Relaxed structures from a DFT study of these cases:
- 1-hexyne adsorbed on bare Cu(111)
- the reaction BuCCH → C6H9* + H* (by C-H scission; BuCCH = 1-hexyne) on bare Cu(111)

They can include metastable forms and reference structures, such as a clean host or a free molecule. Learned potentials proposed many of the starting structures, and made any amorphous part.

A molecule (C6H10), relaxed in r2SCAN+rVV10:
16
C6H10
C 2.459 1.599 -0.981
C 2.036 0.781 -0.207
C 1.502 -0.217 0.702
C 0.163 -0.803 0.234
C -0.956 0.227 0.17
C -2.27 -0.373 -0.308
H 2.84 2.323 -1.657
H 1.376 0.233 1.693
H 2.237 -1.019 0.819
H 0.3 -1.26 -0.751
H -0.117 -1.609 0.921
H -0.652 1.041 -0.495
H -1.089 0.673 1.161
H -2.6 -1.177 0.353
H -2.165 -0.794 -1.311
H -3.063 0.375 -0.343

A slab (C6Cu64H10), relaxed in r2SCAN+rVV10 with the first 32 atoms held:
80
Lattice="10.07 0 0 -5.035 8.7209 0 0 0 27.5" pbc="T T F"
Cu 0 1.454 6
Cu 2.518 1.454 6
Cu 5.035 1.454 6
Cu 7.552 1.454 6
Cu -1.259 3.634 6
Cu 1.259 3.634 6
Cu 3.776 3.634 6
Cu 6.294 3.634 6
Cu -2.518 5.814 6
Cu 0 5.814 6
Cu 2.518 5.814 6
Cu 5.035 5.814 6
Cu -3.776 7.994 6
Cu -1.259 7.994 6
Cu 1.259 7.994 6
Cu 3.776 7.994 6
Cu 1.259 0.727 8.056
Cu 3.776 0.727 8.056
Cu 6.294 0.727 8.056
Cu 8.811 0.727 8.056
Cu 0 2.907 8.056
Cu 2.518 2.907 8.056
Cu 5.035 2.907 8.056
Cu 7.552 2.907 8.056
Cu -1.259 5.087 8.056
Cu 1.259 5.087 8.056
Cu 3.776 5.087 8.056
Cu 6.294 5.087 8.056
Cu -2.518 7.267 8.056
Cu 0 7.267 8.056
Cu 2.518 7.267 8.056
Cu 5.035 7.267 8.056
Cu 7.546 0.01 10.088
Cu 10.063 0.009 10.085
Cu -1.265 2.216 10.121
Cu 1.25 2.178 10.089
Cu 3.768 2.176 10.099
Cu 6.289 2.182 10.092
Cu -2.527 4.376 10.115
Cu -0.002 4.373 10.107
Cu 2.514 4.362 10.099
Cu 5.025 4.363 10.101
Cu -3.773 6.535 10.124
Cu -1.266 6.526 10.101
Cu 1.248 6.538 10.111
Cu 3.772 6.558 10.079
Cu -2.511 8.707 10.113
Cu -0.02 8.711 10.109
Cu 2.514 1.436 12.126
Cu 5.018 1.441 12.122
Cu -0.011 1.467 12.125
Cu 7.545 1.469 12.123
Cu 1.285 3.607 12.117
Cu 3.766 3.618 12.145
Cu 6.249 3.614 12.123
Cu 2.556 5.812 12.116
Cu 4.98 5.814 12.126
Cu -3.823 8.017 12.124
Cu 1.281 8.021 12.118
Cu 3.767 8.011 12.132
Cu -1.267 3.677 12.204
Cu -2.657 5.818 12.242
Cu 0.12 5.814 12.199
Cu -1.274 7.929 12.198
C -1.261 5.133 13.605
C -1.219 6.505 13.673
H -1.264 4.552 14.533
H 0.67 8.351 14.505
H 1.316 5.921 14.669
C -1.128 7.259 14.984
H 3.056 7.689 14.995
H -1.775 8.141 14.951
C 0.299 7.707 15.32
C 1.287 6.574 15.553
H -1.501 6.609 15.787
C 2.692 7.087 15.834
H 3.398 6.267 15.979
H 0.259 8.346 16.21
H 0.937 5.946 16.381
H 2.713 7.717 16.727

A slab (C6Cu64H10), relaxed in r2SCAN+rVV10 with the first 32 atoms held:
80
Lattice="10.07 0 0 -5.035 8.7209 0 0 0 27.5" pbc="T T F"
Cu 0 1.454 6
Cu 2.518 1.454 6
Cu 5.035 1.454 6
Cu 7.552 1.454 6
Cu -1.259 3.634 6
Cu 1.259 3.634 6
Cu 3.776 3.634 6
Cu 6.294 3.634 6
Cu -2.518 5.814 6
Cu 0 5.814 6
Cu 2.518 5.814 6
Cu 5.035 5.814 6
Cu -3.776 7.994 6
Cu -1.259 7.994 6
Cu 1.259 7.994 6
Cu 3.776 7.994 6
Cu 1.259 0.727 8.056
Cu 3.776 0.727 8.056
Cu 6.294 0.727 8.056
Cu 8.811 0.727 8.056
Cu 0 2.907 8.056
Cu 2.518 2.907 8.056
Cu 5.035 2.907 8.056
Cu 7.552 2.907 8.056
Cu -1.259 5.087 8.056
Cu 1.259 5.087 8.056
Cu 3.776 5.087 8.056
Cu 6.294 5.087 8.056
Cu -2.518 7.267 8.056
Cu 0 7.267 8.056
Cu 2.518 7.267 8.056
Cu 5.035 7.267 8.056
Cu 2.523 0.001 10.112
Cu 5.02 0 10.116
Cu -1.259 2.18 10.086
Cu 1.25 2.184 10.09
Cu 3.772 2.186 10.099
Cu 6.3 2.177 10.078
Cu -2.527 4.375 10.115
Cu -0.014 4.385 10.114
Cu 2.505 4.369 10.097
Cu 5.026 4.362 10.097
Cu -3.773 6.535 10.114
Cu 1.233 6.54 10.112
Cu 3.77 6.547 10.09
Cu -1.28 6.553 10.102
Cu -5.012 8.706 10.122
Cu 2.518 8.72 10.083
Cu 0.002 1.449 12.122
Cu 7.554 1.447 12.125
Cu 2.504 1.502 12.12
Cu 5.046 1.499 12.122
Cu -1.273 3.598 12.114
Cu 3.75 3.649 12.143
Cu 6.255 3.601 12.115
Cu 1.24 3.653 12.118
Cu 2.494 5.825 12.123
Cu 4.989 5.801 12.121
Cu 1.286 8.019 12.122
Cu 3.779 7.995 12.125
Cu -2.588 5.709 12.225
Cu -0.063 5.859 12.205
Cu -3.747 7.975 12.205
Cu -1.204 8.112 12.219
C -2.478 7.237 13.603
C -1.275 6.573 13.697
H -1.687 3.822 14.385
H 0.668 4.668 14.51
H -2.988 7.541 14.523
H 0.185 2.197 14.851
C -0.611 6.326 15.039
H 0.218 7.039 15.117
C -1.136 3.839 15.342
C -0.068 4.919 15.29
H 8.736 1.686 15.588
C -0.561 2.457 15.611
H -1.326 6.58 15.833
H -1.886 4.096 16.099
H 0.486 4.927 16.235
H -0.067 2.419 16.585

A slab (C6Cu64H10), relaxed in r2SCAN+rVV10 with the first 32 atoms held:
80
Lattice="10.07 0 0 -5.035 8.7209 0 0 0 27.5" pbc="T T F"
Cu 0 1.454 6
Cu 2.518 1.454 6
Cu 5.035 1.454 6
Cu 7.552 1.454 6
Cu -1.259 3.634 6
Cu 1.259 3.634 6
Cu 3.776 3.634 6
Cu 6.294 3.634 6
Cu -2.518 5.814 6
Cu 0 5.814 6
Cu 2.518 5.814 6
Cu 5.035 5.814 6
Cu -3.776 7.994 6
Cu -1.259 7.994 6
Cu 1.259 7.994 6
Cu 3.776 7.994 6
Cu 1.259 0.727 8.056
Cu 3.776 0.727 8.056
Cu 6.294 0.727 8.056
Cu 8.811 0.727 8.056
Cu 0 2.907 8.056
Cu 2.518 2.907 8.056
Cu 5.035 2.907 8.056
Cu 7.552 2.907 8.056
Cu -1.259 5.087 8.056
Cu 1.259 5.087 8.056
Cu 3.776 5.087 8.056
Cu 6.294 5.087 8.056
Cu -2.518 7.267 8.056
Cu 0 7.267 8.056
Cu 2.518 7.267 8.056
Cu 5.035 7.267 8.056
Cu 2.517 0 10.084
Cu 7.559 0.001 10.112
Cu 10.055 0 10.116
Cu 1.265 2.175 10.077
Cu 3.776 2.181 10.086
Cu 6.286 2.183 10.089
Cu 8.807 2.185 10.096
Cu -0.009 4.362 10.1
Cu 2.51 4.373 10.115
Cu 5.023 4.381 10.112
Cu 7.54 4.367 10.098
Cu -1.266 6.545 10.091
Cu 1.261 6.535 10.117
Cu 6.267 6.541 10.11
Cu 3.757 6.553 10.103
Cu 0.022 8.709 10.122
Cu 0.011 1.501 12.121
Cu 2.522 1.45 12.133
Cu 5.035 1.454 12.123
Cu 7.54 1.5 12.12
Cu -1.289 3.643 12.137
Cu 1.228 3.595 12.112
Cu 3.768 3.597 12.126
Cu 6.273 3.65 12.127
Cu -2.549 5.821 12.12
Cu -0.047 5.801 12.121
Cu -3.749 8.019 12.123
Cu -1.259 7.998 12.12
Cu 2.447 5.709 12.218
Cu 4.979 5.845 12.207
Cu 1.293 7.98 12.203
Cu 3.831 8.115 12.224
C 3.712 6.569 13.607
C 2.53 7.272 13.658
H 0.34 5.516 14.213
H 4.217 6.291 14.537
H 1.076 8.383 14.826
C 1.901 7.681 14.982
C 0.136 5.85 15.248
H -0.657 6.602 15.17
H 2.671 8.222 15.546
H -1.242 4.214 15.591
C 1.398 6.489 15.808
H 2.191 5.737 15.881
C -0.344 4.645 16.039
H 0.422 3.865 16.061
H 1.199 6.836 16.828
H -0.577 4.917 17.071

A slab (C6Cu64H10), relaxed in r2SCAN+rVV10 with the first 32 atoms held:
80
Lattice="10.07 0 0 -5.035 8.7209 0 0 0 27.5" pbc="T T F"
Cu 0 1.454 6
Cu 2.518 1.454 6
Cu 5.035 1.454 6
Cu 7.552 1.454 6
Cu -1.259 3.634 6
Cu 1.259 3.634 6
Cu 3.776 3.634 6
Cu 6.294 3.634 6
Cu -2.518 5.814 6
Cu 0 5.814 6
Cu 2.518 5.814 6
Cu 5.035 5.814 6
Cu -3.776 7.994 6
Cu -1.259 7.994 6
Cu 1.259 7.994 6
Cu 3.776 7.994 6
Cu 1.259 0.727 8.056
Cu 3.776 0.727 8.056
Cu 6.294 0.727 8.056
Cu 8.811 0.727 8.056
Cu 0 2.907 8.056
Cu 2.518 2.907 8.056
Cu 5.035 2.907 8.056
Cu 7.552 2.907 8.056
Cu -1.259 5.087 8.056
Cu 1.259 5.087 8.056
Cu 3.776 5.087 8.056
Cu 6.294 5.087 8.056
Cu -2.518 7.267 8.056
Cu 0 7.267 8.056
Cu 2.518 7.267 8.056
Cu 5.035 7.267 8.056
Cu 2.518 0.005 10.112
Cu 5.017 0.003 10.107
Cu 10.058 0.004 10.085
Cu 1.24 2.181 10.078
Cu 3.77 2.189 10.103
Cu 6.29 2.185 10.093
Cu 8.8 2.184 10.086
Cu -2.516 4.384 10.113
Cu -0.003 4.376 10.121
Cu 2.515 4.362 10.098
Cu 5.036 4.37 10.102
Cu -3.76 6.542 10.115
Cu 1.245 6.533 10.11
Cu 3.774 6.548 10.09
Cu -1.248 6.552 10.105
Cu 2.485 8.71 10.118
Cu -0.019 1.454 12.134
Cu 2.486 1.504 12.119
Cu 5.034 1.502 12.122
Cu 7.541 1.454 12.121
Cu -1.264 3.601 12.128
Cu 1.278 3.606 12.124
Cu 3.787 3.653 12.145
Cu 6.302 3.657 12.126
Cu 2.552 5.802 12.117
Cu 5.048 5.825 12.131
Cu -3.822 8.023 12.124
Cu 3.759 7.996 12.122
Cu 0.061 5.713 12.244
Cu -2.472 5.849 12.214
Cu 1.214 7.97 12.182
Cu -1.335 8.113 12.196
C -1.213 6.597 13.618
C -0.046 7.321 13.656
H 5.198 1.159 14.327
H -1.71 6.321 14.553
C 0.562 7.856 14.936
H 1.654 7.884 14.861
C 5.084 0.543 15.239
H 4.007 0.511 15.437
H 5.445 3.246 15.63
H 0.308 7.182 15.765
H 6.893 1.255 16.137
C 5.821 1.247 16.368
C 5.324 2.675 16.555
H 4.263 2.691 16.813
H 5.708 0.68 17.298
H 5.871 3.193 17.344

A slab (C6Cu64H10), relaxed in r2SCAN+rVV10 with the first 32 atoms held:
80
Lattice="10.07 0 0 -5.035 8.7209 0 0 0 27.5" pbc="T T F"
Cu 0 1.454 6
Cu 2.518 1.454 6
Cu 5.035 1.454 6
Cu 7.552 1.454 6
Cu -1.259 3.634 6
Cu 1.259 3.634 6
Cu 3.776 3.634 6
Cu 6.294 3.634 6
Cu -2.518 5.814 6
Cu 0 5.814 6
Cu 2.518 5.814 6
Cu 5.035 5.814 6
Cu -3.776 7.994 6
Cu -1.259 7.994 6
Cu 1.259 7.994 6
Cu 3.776 7.994 6
Cu 1.259 0.727 8.056
Cu 3.776 0.727 8.056
Cu 6.294 0.727 8.056
Cu 8.811 0.727 8.056
Cu 0 2.907 8.056
Cu 2.518 2.907 8.056
Cu 5.035 2.907 8.056
Cu 7.552 2.907 8.056
Cu -1.259 5.087 8.056
Cu 1.259 5.087 8.056
Cu 3.776 5.087 8.056
Cu 6.294 5.087 8.056
Cu -2.518 7.267 8.056
Cu 0 7.267 8.056
Cu 2.518 7.267 8.056
Cu 5.035 7.267 8.056
Cu -0.005 0.017 10.076
Cu 1.252 2.187 10.084
Cu 3.783 2.165 10.11
Cu 6.275 2.169 10.114
Cu 8.805 2.189 10.087
Cu -0.007 4.395 10.122
Cu 2.51 4.36 10.091
Cu 5.028 4.355 10.1
Cu 7.548 4.361 10.092
Cu 3.773 6.542 10.101
Cu 6.284 6.543 10.097
Cu -1.27 6.556 10.112
Cu 1.256 6.555 10.114
Cu -2.517 8.715 10.119
Cu -0.008 8.707 10.104
Cu 2.505 8.717 10.113
Cu -0.008 1.47 12.134
Cu 2.473 1.474 12.125
Cu 7.58 1.477 12.126
Cu -1.267 3.646 12.124
Cu 1.246 3.642 12.119
Cu 3.776 3.613 12.119
Cu 6.28 3.618 12.129
Cu -2.562 5.791 12.121
Cu 2.542 5.791 12.118
Cu 5.032 5.796 12.138
Cu -3.832 7.992 12.124
Cu 3.817 8 12.113
Cu 5.024 1.401 12.209
Cu -0.012 5.863 12.202
Cu -1.4 7.991 12.23
Cu 1.377 8.001 12.216
C 0.002 8.661 13.607
C -0.014 7.285 13.66
H 2.585 6.218 14.175
H 5.032 0.518 14.537
H -0.231 5.473 14.836
C -0.035 6.54 14.986
H 2.184 4.852 15.205
C 2.434 5.919 15.231
H 4.553 5.576 15.514
H -0.881 6.936 15.559
C 1.261 6.708 15.792
H 1.522 7.771 15.842
H 4.024 7.206 15.934
C 3.742 6.15 15.967
H 1.074 6.384 16.822
H 3.661 5.855 17.017

A slab (C6Cu64H10), relaxed in r2SCAN+rVV10 with the first 32 atoms held:
80
Lattice="10.07 0 0 -5.035 8.7209 0 0 0 27.5" pbc="T T F"
Cu 0 1.454 6
Cu 2.518 1.454 6
Cu 5.035 1.454 6
Cu 7.552 1.454 6
Cu -1.259 3.634 6
Cu 1.259 3.634 6
Cu 3.776 3.634 6
Cu 6.294 3.634 6
Cu -2.518 5.814 6
Cu 0 5.814 6
Cu 2.518 5.814 6
Cu 5.035 5.814 6
Cu -3.776 7.994 6
Cu -1.259 7.994 6
Cu 1.259 7.994 6
Cu 3.776 7.994 6
Cu 1.259 0.727 8.056
Cu 3.776 0.727 8.056
Cu 6.294 0.727 8.056
Cu 8.811 0.727 8.056
Cu 0 2.907 8.056
Cu 2.518 2.907 8.056
Cu 5.035 2.907 8.056
Cu 7.552 2.907 8.056
Cu -1.259 5.087 8.056
Cu 1.259 5.087 8.056
Cu 3.776 5.087 8.056
Cu 6.294 5.087 8.056
Cu -2.518 7.267 8.056
Cu 0 7.267 8.056
Cu 2.518 7.267 8.056
Cu 5.035 7.267 8.056
Cu 0.013 0.011 10.147
Cu 7.552 0.009 10.085
Cu 1.252 2.178 10.088
Cu 3.774 2.183 10.093
Cu 6.295 2.186 10.085
Cu 8.804 2.183 10.082
Cu -2.507 4.376 10.148
Cu -0.011 4.366 10.09
Cu 2.493 4.354 10.118
Cu 5.033 4.367 10.094
Cu 1.254 6.549 10.097
Cu 3.774 6.547 10.094
Cu 6.285 6.543 10.089
Cu -1.277 6.551 10.115
Cu -2.524 8.711 10.114
Cu -0.019 8.717 10.121
Cu 2.521 1.482 12.099
Cu 5.048 1.487 12.124
Cu 7.535 1.454 12.121
Cu 3.764 3.633 12.134
Cu 6.278 3.628 12.129
Cu 0.016 5.816 12.1
Cu 2.506 5.817 12.135
Cu 4.981 5.792 12.12
Cu 1.285 8.008 12.125
Cu 3.754 7.999 12.13
Cu -0.016 1.462 12.183
Cu -1.267 3.63 12.182
Cu 1.246 3.632 12.183
Cu -2.562 5.785 12.204
Cu -3.834 7.986 12.205
Cu -1.184 8.048 12.205
H -0.009 2.914 13.123
C -2.557 7.259 13.531
C -1.749 7.723 14.37
H 0.103 5.746 14.571
H 0.997 8.059 14.688
H 2.6 6.061 14.758
H 2.068 4.543 15.482
C 0.565 6.113 15.502
C 0.461 7.628 15.546
C -0.987 8.145 15.533
H 4.05 0.519 15.568
C 2.005 5.629 15.573
H -0.024 5.676 16.317
H -1.511 7.794 16.43
H 0.948 8.014 16.446
H 2.477 5.923 16.513
